Relaxed structures from a DFT study of Hf on Ge's site at the 30° Shockley partial in Ge (Fd-3m)

They can include metastable forms and reference structures, such as a clean host or a free molecule. Learned potentials proposed many of the starting structures, and made any amorphous part.

The defect in the perfect supercell (Ge575Hf), relaxed in r2SCAN:
576
Lattice="20.8635 -19.6703 0 20.8635 19.6703 0 0 0 16.0607" pbc="T T T"
Ge 20.865 -17.216 0.003
Ge 23.183 -16.395 0.003
Ge 16.229 -13.935 0.003
Ge 23.184 -13.936 0.003
Ge 18.547 -13.115 0.003
Ge 25.502 -13.117 0.003
Ge 11.592 -10.654 0.002
Ge 18.546 -10.657 0.002
Ge 25.503 -10.659 0.004
Ge 13.91 -9.835 0.002
Ge 20.864 -9.837 0.003
Ge 27.82 -9.841 0.007
Ge 13.909 -7.377 0.002
Ge 20.861 -7.378 0.002
Ge 27.838 -7.385 0.007
Ge 9.273 -6.556 0.002
Ge 16.227 -6.557 0.002
Ge 23.178 -6.557 0.005
Ge 9.273 -4.098 0.003
Ge 16.227 -4.098 0.002
Ge 23.182 -4.098 -0.001
Ge 30.166 -4.119 0.001
Ge 37.099 -4.143 0.009
Ge 4.636 -3.279 0.003
Ge 11.591 -3.278 0.002
Ge 18.544 -3.278 0.001
Ge 25.501 -3.277 0.002
Ge 4.638 -0.821 0.003
Ge 11.592 -0.819 0.003
Ge 18.545 -0.82 0.002
Ge 25.499 -0.819 0.001
Ge 32.469 -0.836 0.007
Ge 39.41 -0.83 0.004
Ge 6.956 0 0.003
Ge 13.909 0.002 0.002
Ge 20.863 0.001 0.001
Ge 27.817 -0.001 0.002
Ge 34.779 0 0.008
Ge 6.958 2.459 0.003
Ge 13.911 2.46 0.003
Ge 20.863 2.46 0.002
Ge 27.818 2.458 0
Ge 34.776 2.457 0.005
Ge 9.275 3.281 0.003
Ge 16.229 3.28 0.004
Ge 23.18 3.28 0.002
Ge 30.135 3.282 0.005
Ge 37.094 3.277 0.003
Ge 9.283 5.74 0.004
Ge 16.227 5.737 0.007
Ge 23.181 5.738 0.003
Ge 30.137 5.74 0.002
Ge 11.599 6.567 0.006
Ge 18.544 6.561 0.005
Ge 25.499 6.558 0.002
Ge 32.456 6.557 0.003
Ge 11.636 9.024 0.009
Ge 18.541 9.019 0.006
Ge 25.5 9.017 0.003
Ge 20.86 9.835 0.005
Ge 27.818 9.836 0.003
Ge 13.92 9.955 0.014
Ge 20.864 12.294 0.007
Ge 27.819 12.294 0.003
Ge 16.12 13.064 0.015
Ge 23.181 13.112 0.005
Ge 23.182 15.57 0.003
Ge 18.539 16.381 0.007
Ge 20.863 19.666 0.003
Ge 33.681 -6.604 1.903
Ge 19.706 -16.394 2.01
Ge 19.706 -13.936 2.01
Ge 26.664 -13.934 2.01
Ge 15.07 -13.114 2.01
Ge 22.024 -13.115 2.01
Ge 15.069 -10.656 2.01
Ge 22.024 -10.657 2.01
Ge 28.991 -10.655 2.011
Ge 10.432 -9.835 2.01
Ge 17.387 -9.836 2.01
Ge 24.342 -9.837 2.01
Ge 10.432 -7.376 2.01
Ge 17.386 -7.378 2.009
Ge 24.345 -7.379 2.007
Ge 31.339 -7.37 2.008
Ge 12.75 -6.556 2.01
Ge 19.703 -6.557 2.009
Ge 26.663 -6.558 2.004
Ge 5.796 -4.098 2.01
Ge 12.75 -4.098 2.01
Ge 19.704 -4.099 2.008
Ge 26.666 -4.1 2.005
Ge 33.622 -4.141 2.009
Ge 8.114 -3.278 2.01
Ge 15.068 -3.277 2.009
Ge 22.022 -3.278 2.007
Ge 28.986 -3.284 1.994
Ge 35.931 -3.291 2.001
Ge 1.161 -0.823 2.01
Ge 8.115 -0.82 2.01
Ge 15.068 -0.819 2.01
Ge 22.022 -0.82 2.008
Ge 28.981 -0.826 2.005
Ge 35.937 -0.833 2.011
Ge 3.478 -0.001 2.01
Ge 10.433 0.001 2.01
Ge 17.386 0 2.01
Ge 24.339 0.001 2.008
Ge 31.298 -0.004 2.004
Ge 38.251 -0.004 2.01
Ge 3.48 2.457 2.01
Ge 10.435 2.459 2.01
Ge 17.387 2.458 2.011
Ge 24.34 2.46 2.008
Ge 31.298 2.456 2.007
Ge 38.252 2.454 2.01
Ge 5.797 3.277 2.01
Ge 12.752 3.28 2.011
Ge 19.704 3.28 2.01
Ge 26.658 3.28 2.007
Ge 33.615 3.278 2.01
Ge 12.757 5.737 2.01
Ge 19.704 5.738 2.01
Ge 26.659 5.738 2.009
Ge 33.615 5.737 2.01
Ge 8.118 6.557 2.009
Ge 15.071 6.567 2.012
Ge 22.022 6.558 2.011
Ge 28.976 6.559 2.01
Ge 15.06 9.025 1.988
Ge 22.022 9.016 2.011
Ge 28.978 9.017 2.01
Ge 10.443 9.841 2
Ge 17.38 9.84 2.014
Ge 24.34 9.836 2.011
Ge 17.376 12.298 1.989
Ge 24.343 12.294 2.011
Ge 19.697 13.108 2.013
Ge 26.66 13.114 2.011
Ge 19.708 15.566 2.01
Ge 22.023 16.389 2.012
Ge 20.866 -17.215 4.017
Ge 23.183 -16.394 4.017
Ge 16.229 -13.935 4.017
Ge 23.184 -13.935 4.017
Ge 18.547 -13.115 4.017
Ge 25.502 -13.115 4.016
Ge 11.592 -10.654 4.017
Ge 18.546 -10.657 4.017
Ge 25.503 -10.657 4.016
Ge 13.91 -9.835 4.017
Ge 20.864 -9.837 4.016
Ge 27.821 -9.837 4.013
Ge 13.909 -7.377 4.017
Ge 20.863 -7.378 4.015
Ge 27.825 -7.379 4.01
Ge 9.273 -6.556 4.018
Ge 16.226 -6.557 4.016
Ge 23.181 -6.558 4.012
Ge 30.145 -6.561 3.998
Ge 9.273 -4.098 4.018
Ge 16.227 -4.098 4.017
Ge 23.181 -4.099 4.013
Ge 30.142 -4.103 4.004
Ge 37.093 -4.106 4.01
Ge 4.637 -3.279 4.019
Ge 11.591 -3.278 4.018
Ge 18.545 -3.278 4.016
Ge 25.498 -3.278 4.008
Ge 32.461 -3.284 3.998
Ge 4.638 -0.821 4.018
Ge 11.592 -0.82 4.018
Ge 18.545 -0.82 4.017
Ge 25.499 -0.82 4.013
Ge 32.459 -0.826 4.01
Ge 39.411 -0.825 4.016
Ge 0.001 -0.003 4.018
Ge 6.956 0 4.018
Ge 13.91 0.001 4.018
Ge 20.862 0.001 4.016
Ge 27.817 0.002 4.008
Ge 34.776 -0.003 4.013
Ge 6.957 2.458 4.017
Ge 13.911 2.459 4.018
Ge 20.863 2.459 4.017
Ge 27.818 2.46 4.013
Ge 34.775 2.456 4.016
Ge 9.275 3.278 4.018
Ge 16.23 3.278 4.019
Ge 23.181 3.28 4.016
Ge 30.136 3.28 4.013
Ge 37.093 3.277 4.017
Ge 9.278 5.737 4.016
Ge 16.229 5.735 4.015
Ge 23.181 5.738 4.018
Ge 30.137 5.738 4.016
Ge 11.596 6.558 4.016
Ge 18.546 6.557 4.02
Ge 25.499 6.558 4.017
Ge 32.455 6.558 4.017
Ge 11.599 9.016 4.009
Ge 18.546 9.016 4.014
Ge 25.5 9.016 4.018
Ge 13.918 9.837 4.009
Ge 20.864 9.835 4.02
Ge 27.818 9.837 4.017
Ge 13.907 12.295 3.97
Ge 20.867 12.293 4.016
Ge 27.819 12.295 4.018
Ge 16.229 13.105 4.009
Ge 23.184 13.112 4.02
Ge 23.183 15.57 4.019
Ge 18.546 16.387 4.016
Ge 19.706 -16.394 6.025
Ge 19.706 -13.936 6.025
Ge 26.662 -13.935 6.024
Ge 15.07 -13.114 6.024
Ge 22.024 -13.116 6.024
Ge 15.069 -10.656 6.025
Ge 22.023 -10.657 6.024
Ge 28.981 -10.657 6.021
Ge 10.432 -9.834 6.025
Ge 17.387 -9.836 6.024
Ge 24.341 -9.837 6.022
Ge 10.433 -7.376 6.026
Ge 17.384 -7.378 6.023
Ge 24.338 -7.379 6.019
Ge 31.299 -7.383 6.006
Ge 12.75 -6.556 6.025
Ge 19.701 -6.557 6.021
Ge 26.656 -6.557 6.011
Ge 33.611 -6.555 5.977
Ge 5.797 -4.099 6.026
Ge 12.751 -4.098 6.025
Ge 19.703 -4.099 6.023
Ge 26.655 -4.099 6.016
Ge 33.621 -4.099 6.006
Ge 8.114 -3.278 6.026
Ge 15.069 -3.278 6.025
Ge 22.02 -3.278 6.02
Ge 28.969 -3.273 5.998
Ge 35.939 -3.281 6.019
Ge 1.161 -0.822 6.025
Ge 8.115 -0.82 6.026
Ge 15.069 -0.82 6.026
Ge 22.021 -0.819 6.023
Ge 28.976 -0.816 6.016
Ge 35.935 -0.823 6.021
Ge 3.478 -0.002 6.026
Ge 10.433 0 6.026
Ge 17.387 0 6.026
Ge 24.338 0.002 6.02
Ge 31.294 0.003 6.011
Ge 38.253 -0.003 6.024
Ge 3.479 2.457 6.025
Ge 10.434 2.459 6.025
Ge 17.387 2.458 6.027
Ge 24.34 2.46 6.023
Ge 31.296 2.462 6.02
Ge 38.252 2.456 6.024
Ge 5.797 3.277 6.025
Ge 12.752 3.279 6.026
Ge 19.705 3.279 6.026
Ge 26.657 3.28 6.02
Ge 33.615 3.279 6.022
Ge 12.752 5.738 6.025
Ge 19.705 5.737 6.026
Ge 26.659 5.739 6.024
Ge 33.615 5.737 6.024
Ge 8.117 6.554 6.023
Ge 15.072 6.552 6.025
Ge 22.023 6.557 6.026
Ge 28.976 6.56 6.022
Ge 15.073 9.01 6.015
Ge 22.024 9.015 6.026
Ge 28.978 9.018 6.024
Ge 10.437 9.829 6.018
Ge 17.391 9.832 6.027
Ge 24.342 9.835 6.026
Ge 17.393 12.291 6.015
Ge 24.342 12.294 6.028
Ge 19.71 13.111 6.026
Ge 26.66 13.113 6.027
Ge 19.705 15.569 6.025
Ge 22.023 16.39 6.027
Ge 13.958 12.259 7.932
Ge 20.865 -17.214 8.033
Ge 23.183 -16.394 8.033
Ge 16.229 -13.934 8.032
Ge 23.183 -13.936 8.032
Ge 18.547 -13.115 8.032
Ge 25.502 -13.117 8.032
Ge 11.592 -10.654 8.033
Ge 18.545 -10.657 8.032
Ge 25.5 -10.659 8.03
Ge 13.91 -9.835 8.032
Ge 20.863 -9.837 8.031
Ge 27.819 -9.842 8.028
Ge 13.91 -7.377 8.033
Ge 20.857 -7.379 8.029
Ge 27.809 -7.384 8.019
Ge 9.274 -6.556 8.034
Ge 16.227 -6.557 8.032
Ge 23.172 -6.557 8.022
Ge 30.121 -6.544 7.994
Ge 9.274 -4.098 8.033
Ge 16.227 -4.099 8.032
Ge 23.176 -4.098 8.028
Ge 30.125 -4.091 8.004
Ge 37.091 -4.096 8.032
Ge 4.636 -3.28 8.034
Ge 11.592 -3.278 8.033
Ge 18.545 -3.279 8.031
Ge 25.493 -3.275 8.021
Ge 32.437 -3.268 7.994
Ge 4.638 -0.821 8.033
Ge 11.592 -0.819 8.033
Ge 18.545 -0.821 8.033
Ge 25.496 -0.817 8.028
Ge 32.459 -0.809 8.019
Ge 39.411 -0.822 8.032
Ge 0.003 -0.002 8.033
Ge 6.956 -0.001 8.033
Ge 13.91 0.001 8.034
Ge 20.863 0.001 8.031
Ge 27.813 0.005 8.021
Ge 34.779 0.001 8.028
Ge 6.957 2.458 8.033
Ge 13.91 2.46 8.035
Ge 20.863 2.459 8.033
Ge 27.816 2.464 8.029
Ge 34.775 2.459 8.03
Ge 9.275 3.277 8.033
Ge 16.228 3.28 8.035
Ge 23.181 3.279 8.032
Ge 30.133 3.287 8.023
Ge 37.094 3.277 8.032
Ge 9.276 5.736 8.032
Ge 16.228 5.739 8.037
Ge 23.182 5.738 8.034
Ge 30.136 5.744 8.03
Ge 11.594 6.554 8.036
Ge 18.547 6.556 8.035
Ge 25.5 6.558 8.032
Ge 32.456 6.558 8.031
Ge 11.59 9.014 8.031
Ge 18.548 9.014 8.035
Ge 25.501 9.016 8.034
Ge 13.917 9.804 8.037
Ge 20.865 9.834 8.035
Ge 27.819 9.836 8.033
Ge 20.862 12.293 8.038
Ge 27.82 12.294 8.034
Ge 16.26 13.116 8.037
Ge 23.181 13.112 8.036
Ge 23.181 15.571 8.035
Ge 18.549 16.39 8.036
Ge 19.706 -16.395 10.041
Ge 19.705 -13.936 10.04
Ge 26.662 -13.934 10.04
Ge 15.07 -13.114 10.04
Ge 22.023 -13.117 10.04
Ge 15.069 -10.655 10.04
Ge 22.021 -10.658 10.039
Ge 28.983 -10.657 10.035
Ge 10.433 -9.835 10.04
Ge 17.387 -9.836 10.04
Ge 24.34 -9.84 10.038
Ge 10.433 -7.376 10.041
Ge 17.386 -7.378 10.04
Ge 24.321 -7.381 10.032
Ge 31.271 -7.381 9.992
Ge 12.751 -6.557 10.04
Ge 19.704 -6.557 10.039
Ge 26.634 -6.55 10.009
Ge 33.69 -6.611 9.953
Ge 5.796 -4.098 10.041
Ge 12.751 -4.098 10.04
Ge 19.703 -4.099 10.039
Ge 26.644 -4.094 10.033
Ge 33.609 -4.074 9.992
Ge 8.114 -3.278 10.041
Ge 15.069 -3.278 10.04
Ge 22.021 -3.278 10.037
Ge 28.959 -3.266 10
Ge 1.16 -0.823 10.042
Ge 8.115 -0.82 10.041
Ge 15.069 -0.82 10.041
Ge 22.021 -0.819 10.039
Ge 28.968 -0.807 10.034
Ge 35.935 -0.826 10.035
Ge 3.478 -0.002 10.041
Ge 10.433 0.001 10.041
Ge 17.387 0.001 10.04
Ge 24.338 0.002 10.037
Ge 31.281 0.021 10.009
Ge 38.255 -0.005 10.042
Ge 3.479 2.457 10.041
Ge 10.435 2.459 10.042
Ge 17.387 2.459 10.042
Ge 24.34 2.46 10.039
Ge 31.293 2.478 10.032
Ge 38.251 2.455 10.04
Ge 5.798 3.277 10.041
Ge 12.752 3.281 10.043
Ge 19.704 3.28 10.041
Ge 26.657 3.28 10.038
Ge 33.617 3.28 10.038
Ge 12.752 5.741 10.047
Ge 19.704 5.738 10.043
Ge 26.659 5.739 10.04
Ge 33.615 5.739 10.04
Ge 8.119 6.553 10.042
Ge 15.069 6.561 10.047
Ge 22.022 6.557 10.041
Ge 28.977 6.558 10.04
Ge 22.023 9.016 10.044
Ge 28.978 9.017 10.041
Ge 17.393 9.831 10.046
Ge 24.34 9.835 10.041
Ge 24.341 12.294 10.043
Ge 19.701 13.111 10.047
Ge 26.659 13.113 10.041
Ge 19.702 15.569 10.047
Ge 22.021 16.389 10.043
Ge 35.945 -3.287 10.055
Ge 15.074 9.021 10.062
Ge 10.444 9.825 10.054
Ge 17.383 12.287 10.062
Ge 20.864 -17.216 12.049
Ge 23.182 -16.396 12.049
Ge 16.23 -13.932 12.048
Ge 23.181 -13.938 12.048
Ge 18.548 -13.114 12.048
Ge 25.501 -13.122 12.049
Ge 11.592 -10.654 12.048
Ge 18.546 -10.656 12.048
Ge 25.494 -10.663 12.048
Ge 13.91 -9.835 12.048
Ge 20.864 -9.837 12.048
Ge 13.91 -7.377 12.048
Ge 20.862 -7.378 12.047
Ge 27.709 -7.414 12.04
Ge 9.273 -6.556 12.048
Ge 16.227 -6.557 12.048
Ge 23.179 -6.556 12.047
Ge 9.274 -4.098 12.048
Ge 16.227 -4.098 12.048
Ge 23.178 -4.098 12.046
Ge 30.1 -4.074 12.015
Ge 4.636 -3.279 12.049
Ge 11.591 -3.278 12.048
Ge 18.545 -3.278 12.047
Ge 25.496 -3.276 12.047
Ge 4.638 -0.821 12.049
Ge 11.592 -0.819 12.048
Ge 18.545 -0.82 12.048
Ge 25.497 -0.818 12.046
Ge 32.453 -0.705 12.04
Ge 6.956 0 12.048
Ge 13.91 0.001 12.048
Ge 20.863 0.001 12.047
Ge 27.814 0.003 12.047
Ge 6.958 2.459 12.049
Ge 13.911 2.46 12.05
Ge 20.863 2.459 12.048
Ge 27.817 2.462 12.046
Ge 34.778 2.466 12.049
Ge 9.276 3.28 12.049
Ge 16.228 3.282 12.049
Ge 23.181 3.28 12.047
Ge 30.134 3.281 12.047
Ge 37.098 3.279 12.049
Ge 23.181 5.738 12.049
Ge 30.137 5.74 12.048
Ge 25.499 6.558 12.048
Ge 32.456 6.557 12.048
Ge 25.5 9.016 12.049
Ge 27.818 9.836 12.048
Ge 27.819 12.294 12.049
Ge 23.179 13.112 12.05
Ge 20.863 19.666 12.049
Ge 27.823 -9.869 12.053
Ge 30.021 -6.611 12.061
Ge 37.084 -4.12 12.075
Ge 32.466 -3.152 12.061
Ge 39.409 -0.829 12.051
Ge 34.806 0.006 12.053
Ge 9.281 5.74 12.051
Ge 16.227 5.741 12.056
Ge 11.596 6.568 12.053
Ge 18.545 6.559 12.051
Ge 11.609 9.03 12.074
Ge 18.544 9.017 12.061
Ge 20.862 9.835 12.051
Ge 13.928 9.856 12.072
Ge 20.861 12.294 12.056
Ge 16.213 13.088 12.072
Ge 23.182 15.571 12.05
Ge 18.537 16.383 12.054
Hf 32.594 -5.835 12.291
Ge 13.886 12.309 12.282
Ge 19.706 -16.395 14.056
Ge 19.706 -13.936 14.056
Ge 26.665 -13.933 14.057
Ge 15.07 -13.114 14.056
Ge 22.024 -13.117 14.056
Ge 15.069 -10.655 14.056
Ge 22.023 -10.658 14.055
Ge 28.994 -10.652 14.069
Ge 10.432 -9.835 14.056
Ge 17.387 -9.836 14.056
Ge 24.342 -9.839 14.058
Ge 31.307 -9.816 14.08
Ge 10.432 -7.376 14.056
Ge 17.386 -7.378 14.055
Ge 24.333 -7.381 14.057
Ge 31.498 -7.364 14.142
Ge 12.75 -6.557 14.055
Ge 19.704 -6.557 14.055
Ge 26.649 -6.551 14.082
Ge 33.67 -4.295 14.144
Ge 5.796 -4.098 14.056
Ge 12.75 -4.098 14.055
Ge 19.703 -4.099 14.054
Ge 26.66 -4.094 14.052
Ge 8.114 -3.278 14.056
Ge 15.068 -3.278 14.055
Ge 22.021 -3.278 14.055
Ge 28.985 -3.284 14.068
Ge 35.918 -3.296 14.081
Ge 1.16 -0.823 14.057
Ge 8.115 -0.82 14.056
Ge 15.069 -0.819 14.056
Ge 22.021 -0.819 14.054
Ge 28.973 -0.823 14.052
Ge 35.935 -0.837 14.069
Ge 3.478 -0.001 14.056
Ge 10.433 0.001 14.056
Ge 17.386 0.001 14.055
Ge 24.339 0.001 14.055
Ge 31.286 0.008 14.083
Ge 38.251 -0.007 14.058
Ge 3.48 2.457 14.056
Ge 10.435 2.46 14.057
Ge 17.386 2.46 14.057
Ge 24.34 2.46 14.055
Ge 31.296 2.468 14.058
Ge 38.251 2.453 14.057
Ge 5.798 3.278 14.056
Ge 12.752 3.283 14.056
Ge 19.704 3.28 14.056
Ge 26.658 3.28 14.055
Ge 33.617 3.279 14.059
Ge 12.755 5.741 14.06
Ge 19.703 5.738 14.059
Ge 26.658 5.739 14.055
Ge 33.615 5.738 14.056
Ge 8.12 6.558 14.057
Ge 15.071 6.566 14.063
Ge 22.021 6.558 14.056
Ge 28.976 6.558 14.056
Ge 15.058 9.023 14.096
Ge 22.021 9.017 14.059
Ge 28.977 9.017 14.056
Ge 17.378 9.842 14.062
Ge 24.34 9.836 14.056
Ge 17.377 12.302 14.096
Ge 24.341 12.294 14.057
Ge 19.697 13.108 14.064
Ge 26.658 13.114 14.056
Ge 19.703 15.566 14.061
Ge 22.02 16.389 14.057
Ge 13.732 12.422 15.732
Ge 30.162 -6.581 16.054
Ge 32.486 -3.295 16.055
